Relaxed structures from a DFT study of an adatom of F on free-standing monolayer 1T-PtSe2

They can include metastable forms and reference structures, such as a clean host or a free molecule. Learned potentials proposed many of the starting structures, and made any amorphous part.

A slab (FPt25Se50, net moment 1 μB), relaxed in HSE06:
76
Lattice="18.4601 0 0 -9.23 15.9869 0 0 0 19" pbc="T T F"
Se 3.801 4.326 7.375
Se 7.404 4.267 7.434
Se 5.552 7.475 7.434
Se 5.516 1.056 7.469
Se 9.222 1.058 7.465
Se 12.917 1.051 7.494
Se 14.791 4.243 7.52
Se 11.074 4.266 7.458
Se -1.851 7.445 7.5
Se 1.826 7.447 7.469
Se 9.245 7.469 7.452
Se 12.934 7.455 7.485
Se -0.014 10.649 7.479
Se -3.697 10.655 7.487
Se 3.681 10.654 7.465
Se 7.385 10.654 7.458
Se 11.077 10.671 7.485
Se -1.86 13.847 7.479
Se 1.832 13.847 7.479
Se -5.554 13.859 7.501
Se 5.523 13.858 7.494
Se 9.224 13.885 7.52
Se 1.796 1.071 7.553
Se 16.589 1.051 7.558
Se -0.021 4.217 7.553
Pt 5.552 3.21 8.737
Pt 3.71 6.401 8.736
Pt 7.392 6.399 8.74
Pt 3.678 0.005 8.803
Pt 1.892 3.224 8.759
Pt 9.227 3.195 8.759
Pt 12.907 3.191 8.78
Pt -0.002 6.38 8.803
Pt 11.075 6.394 8.769
Pt 14.766 6.386 8.805
Pt -1.853 9.585 8.79
Pt 1.837 9.582 8.77
Pt 5.535 9.59 8.759
Pt 9.229 9.592 8.769
Pt 12.918 9.59 8.786
Pt -3.702 12.787 8.79
Pt -0.013 12.782 8.78
Pt 3.676 12.778 8.781
Pt 7.371 12.779 8.78
Pt 11.067 12.793 8.805
Pt -1.859 15.985 8.77
Pt 1.828 15.978 8.782
Pt 5.507 15.969 8.83
Pt 16.584 3.169 8.88
Pt 9.191 15.975 8.88
Se 5.553 5.337 10.041
Se 7.374 2.136 10.06
Se 11.058 2.129 10.075
Se 14.697 2.122 10.133
Se 3.709 2.165 10.061
Se -1.85 5.336 10.134
Se 1.883 5.327 10.061
Se 9.223 5.329 10.056
Se 12.904 5.32 10.088
Se -3.701 8.523 10.094
Se 0.001 8.523 10.087
Se 3.691 8.516 10.06
Se 7.381 8.52 10.056
Se 11.068 8.522 10.079
Se -5.546 11.718 10.094
Se -1.855 11.719 10.088
Se 1.833 11.708 10.078
Se 5.527 11.709 10.075
Se 9.214 11.712 10.088
Se -7.38 14.914 10.134
Se -3.695 14.924 10.087
Se -0.02 14.918 10.078
Se 3.652 14.898 10.104
Se 7.34 14.864 10.133
Se -0.142 2.05 10.26
F 17.267 1.442 11.625

A slab (FPt25Se50, net moment 1 μB), relaxed in HSE06:
76
Lattice="18.4601 0 0 -9.23 15.9869 0 0 0 19" pbc="T T F"
Se 5.533 7.414 7.434
Se 9.237 7.414 7.434
Se 7.385 10.506 7.375
Se 1.818 1.029 7.518
Se 5.528 1.032 7.484
Se 9.241 1.032 7.484
Se 12.951 1.029 7.518
Se -0.01 4.248 7.493
Se 3.696 4.237 7.457
Se 7.385 4.219 7.451
Se 11.073 4.237 7.457
Se 14.779 4.248 7.493
Se -1.845 7.45 7.477
Se 1.844 7.444 7.464
Se 12.925 7.444 7.464
Se -3.691 10.648 7.478
Se 0.001 10.648 7.478
Se 3.695 10.655 7.467
Se 11.075 10.654 7.467
Se -5.548 13.84 7.499
Se -1.845 13.834 7.486
Se 1.858 13.84 7.499
Se 5.568 13.869 7.549
Se 9.202 13.869 7.549
Se 16.615 1.069 7.555
Pt 7.385 6.359 8.739
Pt 5.542 9.547 8.735
Pt 9.227 9.547 8.735
Pt -1.845 3.205 8.828
Pt 1.849 3.187 8.778
Pt 5.538 3.172 8.769
Pt 9.231 3.172 8.769
Pt 12.921 3.187 8.779
Pt 0.002 6.388 8.78
Pt 3.692 6.372 8.759
Pt 11.077 6.372 8.759
Pt 14.767 6.388 8.78
Pt -1.845 9.581 8.779
Pt 1.851 9.578 8.769
Pt 12.918 9.578 8.769
Pt 7.385 12.71 8.755
Pt -3.694 12.772 8.789
Pt 0.004 12.772 8.789
Pt 3.704 12.772 8.8
Pt 11.066 12.772 8.8
Pt -5.544 15.966 8.803
Pt -1.845 15.964 8.785
Pt 1.854 15.966 8.803
Pt -0.009 0.013 8.877
Pt 14.779 0.013 8.877
Se 7.385 8.483 10.041
Se 3.694 2.124 10.087
Se 7.385 2.114 10.078
Se 11.075 2.124 10.087
Se 0.027 2.17 10.131
Se 14.742 2.17 10.131
Se -1.845 5.348 10.102
Se 1.853 5.319 10.074
Se 5.542 5.308 10.056
Se 9.227 5.308 10.056
Se 12.916 5.319 10.074
Se -3.698 8.518 10.077
Se 0.007 8.518 10.077
Se 3.702 8.506 10.059
Se 11.068 8.506 10.059
Se -5.541 11.698 10.085
Se -1.845 11.707 10.087
Se 1.851 11.699 10.085
Se 5.559 11.666 10.059
Se 9.211 11.666 10.059
Se -7.376 14.895 10.131
Se -3.69 14.904 10.093
Se 0 14.904 10.093
Se 3.685 14.895 10.131
Se 7.385 15.056 10.255
F 16.616 0.28 11.625

A slab (FPt25Se50, charge -1), relaxed in HSE06:
76
Lattice="18.4601 0 0 -9.23 15.9869 0 0 0 19" pbc="T T F"
Se 7.384 10.519 7.477
Se 1.841 1.072 7.596
Se 5.538 1.071 7.59
Se 9.23 1.071 7.59
Se 12.928 1.072 7.596
Se 16.614 1.071 7.624
Se -0.005 4.257 7.601
Se 3.716 4.274 7.573
Se 7.384 4.257 7.593
Se 11.052 4.274 7.573
Se 14.773 4.257 7.601
Se 5.532 7.444 7.582
Se 9.236 7.444 7.582
Se -1.846 7.459 7.578
Se 1.85 7.455 7.583
Se 12.919 7.455 7.583
Se -3.692 10.662 7.567
Se 0.001 10.662 7.567
Se 3.697 10.659 7.567
Se 11.072 10.659 7.567
Se -5.535 13.865 7.573
Se -1.846 13.862 7.575
Se 1.844 13.865 7.573
Se 5.546 13.884 7.586
Se 9.223 13.884 7.585
Pt 7.384 12.804 8.825
Pt -0.001 0.006 8.911
Pt 3.689 0.002 8.888
Pt 7.384 0.001 8.887
Pt 11.08 0.002 8.888
Pt 14.77 0.006 8.912
Pt -1.846 3.197 8.918
Pt 1.843 3.199 8.883
Pt 5.538 3.197 8.896
Pt 9.231 3.197 8.896
Pt 12.925 3.2 8.883
Pt -3.69 6.396 8.887
Pt -0.001 6.396 8.887
Pt 3.691 6.394 8.892
Pt 7.384 6.393 8.886
Pt 11.077 6.394 8.892
Pt -5.54 9.596 8.871
Pt -1.846 9.595 8.872
Pt 1.849 9.596 8.871
Pt 5.539 9.586 8.865
Pt 9.229 9.586 8.864
Pt -3.693 12.792 8.874
Pt 0.002 12.792 8.874
Pt 3.699 12.795 8.867
Pt 11.07 12.795 8.867
Se 5.562 11.733 10.137
Se 9.206 11.732 10.137
Se 0.014 2.136 10.209
Se 3.685 2.133 10.191
Se 7.384 2.124 10.201
Se 11.084 2.134 10.191
Se 14.755 2.138 10.209
Se -1.846 5.343 10.2
Se 1.839 5.327 10.193
Se 5.536 5.331 10.193
Se 9.233 5.331 10.193
Se 12.93 5.327 10.193
Se -3.691 8.536 10.177
Se 0 8.535 10.177
Se 3.683 8.536 10.189
Se 7.384 8.534 10.167
Se 11.085 8.536 10.189
Se -5.542 11.726 10.17
Se -1.846 11.725 10.175
Se 1.85 11.726 10.17
Se -7.381 14.912 10.189
Se -3.693 14.917 10.184
Se 0.001 14.917 10.184
Se 3.689 14.912 10.189
Se 7.386 14.955 10.24
F 16.625 0.685 11.523

A slab (FPt25Se50, charge +1), relaxed in rev-vdW-DF2:
76
Lattice="18.5935 0 0 -9.2967 16.1024 0 0 0 19" pbc="T T F"
Se 7.437 4.294 7.346
Se 1.86 1.074 7.395
Se 5.577 1.068 7.364
Se 9.298 1.068 7.364
Se 13.014 1.074 7.395
Se 16.734 1.093 7.414
Se -0.011 4.299 7.404
Se 3.713 4.296 7.364
Se 11.162 4.296 7.364
Se 14.886 4.299 7.404
Se -1.859 7.519 7.413
Se 1.848 7.521 7.394
Se 5.573 7.519 7.365
Se 9.301 7.519 7.365
Se 13.027 7.521 7.394
Se -3.715 10.733 7.413
Se -0.004 10.733 7.413
Se 3.709 10.742 7.404
Se 7.437 10.734 7.395
Se 11.166 10.742 7.404
Se -5.579 13.944 7.404
Se -1.859 13.942 7.394
Se 1.86 13.944 7.404
Se 5.56 13.946 7.414
Se 9.314 13.946 7.414
Pt 3.733 0.004 8.709
Pt 7.437 0 8.699
Pt 11.142 0.004 8.709
Pt -1.859 3.233 8.749
Pt 1.87 3.231 8.709
Pt 5.582 3.223 8.681
Pt 9.293 3.223 8.681
Pt 13.005 3.231 8.709
Pt -3.719 6.444 8.732
Pt 0 6.444 8.732
Pt 3.719 6.441 8.699
Pt 7.437 6.437 8.681
Pt 11.156 6.441 8.699
Pt 5.575 9.647 8.709
Pt 9.3 9.647 8.709
Pt -5.576 9.66 8.732
Pt -1.859 9.662 8.742
Pt 1.857 9.66 8.732
Pt -7.427 12.876 8.749
Pt -3.716 12.881 8.732
Pt -0.003 12.881 8.732
Pt 3.708 12.876 8.749
Pt 0.046 0.027 8.754
Pt 14.828 0.027 8.754
Pt 7.437 12.829 8.754
Se 7.437 15.03 9.845
Se 3.738 2.158 10.029
Se 7.437 2.155 10.01
Se 11.137 2.158 10.028
Se 1.873 5.365 10.036
Se 5.585 5.363 10.01
Se 9.29 5.363 10.01
Se 13.001 5.365 10.036
Se 3.728 8.577 10.037
Se 7.437 8.566 10.029
Se 11.146 8.577 10.036
Se -3.714 15.043 10.036
Se -0.005 15.043 10.036
Se 0.026 2.174 10.07
Se 14.849 2.175 10.07
Se -1.859 5.374 10.067
Se -3.724 8.585 10.063
Se 0.005 8.585 10.063
Se -5.572 11.805 10.067
Se -1.859 11.814 10.063
Se 1.854 11.805 10.067
Se 5.568 11.773 10.07
Se 9.307 11.773 10.07
Se -7.401 15.038 10.07
Se 3.682 15.038 10.07
F 7.439 15.026 11.654

A slab (FPt25Se50, net moment 1 μB), relaxed in rev-vdW-DF2:
76
Lattice="18.5935 0 0 -9.2967 16.1024 0 0 0 19" pbc="T T F"
Se 3.726 4.296 7.44
Se 7.437 4.28 7.44
Se 11.149 4.296 7.44
Se 5.574 7.498 7.427
Se 9.301 7.498 7.427
Se 7.437 10.621 7.376
Se 1.837 1.062 7.488
Se 5.57 1.066 7.464
Se 9.305 1.066 7.464
Se 13.037 1.062 7.488
Se 16.734 1.09 7.521
Se -0.01 4.297 7.473
Se 14.885 4.297 7.473
Se -1.859 7.521 7.462
Se 1.857 7.519 7.452
Se 13.018 7.519 7.452
Se -3.718 10.743 7.461
Se 0 10.743 7.461
Se 3.72 10.75 7.452
Se 11.155 10.749 7.451
Se -5.587 13.96 7.476
Se -1.859 13.956 7.465
Se 1.869 13.96 7.476
Se 5.604 13.975 7.512
Se 9.271 13.974 7.511
Pt 3.713 0.001 8.801
Pt 7.437 0 8.788
Pt 11.162 0.001 8.802
Pt -1.859 3.238 8.827
Pt 1.861 3.227 8.778
Pt 5.578 3.219 8.776
Pt 9.297 3.219 8.776
Pt 13.014 3.227 8.779
Pt -3.719 6.45 8.788
Pt 0.001 6.45 8.788
Pt 3.718 6.443 8.771
Pt 7.437 6.434 8.755
Pt 11.157 6.443 8.771
Pt 5.584 9.649 8.753
Pt 9.291 9.649 8.753
Pt -5.581 9.668 8.778
Pt -1.859 9.668 8.787
Pt 1.863 9.668 8.778
Pt 7.438 12.839 8.767
Pt -3.721 12.886 8.792
Pt 0.002 12.886 8.792
Pt 3.727 12.885 8.802
Pt 11.147 12.885 8.801
Pt -0.01 0.019 8.857
Pt 14.885 0.02 8.858
Se 0.026 2.189 10.146
Se 3.719 2.159 10.111
Se 7.437 2.151 10.108
Se 11.155 2.159 10.111
Se 14.849 2.189 10.147
Se -1.859 5.395 10.129
Se 1.866 5.372 10.102
Se 5.582 5.37 10.091
Se 9.293 5.37 10.091
Se 13.009 5.373 10.103
Se -3.724 8.597 10.108
Se 0.006 8.597 10.108
Se 3.728 8.594 10.094
Se 7.437 8.574 10.084
Se 11.147 8.594 10.094
Se -5.581 11.807 10.113
Se -1.859 11.813 10.115
Se 1.862 11.807 10.114
Se 5.596 11.789 10.097
Se 9.279 11.789 10.097
Se -7.433 15.025 10.148
Se -3.718 15.033 10.118
Se -0.001 15.033 10.118
Se 3.714 15.025 10.148
Se 7.437 15.151 10.244
F 16.736 0.386 11.624

A slab (FPt25Se50, charge -1), relaxed in rev-vdW-DF2:
76
Lattice="18.5935 0 0 -9.2967 16.1024 0 0 0 19" pbc="T T F"
Se 1.853 1.078 7.537
Se 5.578 1.08 7.537
Se 9.297 1.08 7.537
Se 13.022 1.078 7.538
Se 0 4.286 7.538
Se 3.769 4.323 7.502
Se 7.438 4.295 7.547
Se 11.109 4.322 7.504
Se 14.875 4.286 7.538
Se -1.859 7.513 7.529
Se 1.865 7.511 7.538
Se 5.579 7.515 7.548
Se 9.296 7.515 7.548
Se 13.011 7.512 7.538
Se -3.72 10.734 7.527
Se 0.002 10.734 7.527
Se 3.724 10.732 7.538
Se 7.438 10.682 7.505
Se 11.151 10.732 7.538
Se -5.579 13.956 7.529
Se -1.859 13.957 7.527
Se 1.861 13.956 7.529
Se 5.585 13.959 7.539
Se 9.29 13.959 7.538
Se 16.734 1.074 7.552
Pt 1.854 3.217 8.84
Pt 13.021 3.218 8.841
Pt 7.437 12.889 8.843
Pt -0.002 0.001 8.866
Pt 3.715 0.001 8.856
Pt 7.438 0 8.857
Pt 11.16 0.001 8.857
Pt 14.877 0.002 8.867
Pt -1.859 3.218 8.867
Pt 5.578 3.221 8.867
Pt 9.297 3.221 8.867
Pt -3.718 6.437 8.857
Pt -0.001 6.437 8.857
Pt 3.719 6.441 8.868
Pt 7.438 6.441 8.871
Pt 11.156 6.441 8.867
Pt -5.578 9.661 8.858
Pt -1.859 9.66 8.853
Pt 1.86 9.661 8.858
Pt 5.579 9.662 8.868
Pt 9.296 9.662 8.868
Pt -7.44 12.885 8.857
Pt -3.719 12.883 8.853
Pt 0.001 12.883 8.853
Pt 3.722 12.885 8.857
Se -0.012 2.139 10.2
Se 7.438 2.137 10.198
Se 11.17 2.15 10.177
Se 14.886 2.141 10.199
Se 3.705 2.15 10.176
Se -1.859 5.367 10.184
Se 1.856 5.353 10.176
Se 5.574 5.365 10.192
Se 9.301 5.365 10.192
Se 13.02 5.354 10.177
Se -3.716 8.588 10.18
Se -0.002 8.588 10.18
Se 3.71 8.593 10.199
Se 7.438 8.593 10.193
Se 11.165 8.593 10.198
Se -5.576 11.811 10.18
Se -1.859 11.809 10.178
Se 1.858 11.811 10.18
Se 5.587 11.819 10.178
Se 9.288 11.819 10.177
Se -7.438 15.03 10.183
Se -3.72 15.027 10.18
Se 0.001 15.027 10.18
Se 3.719 15.03 10.184
Se 7.438 15.043 10.199
F 16.747 1.076 11.498
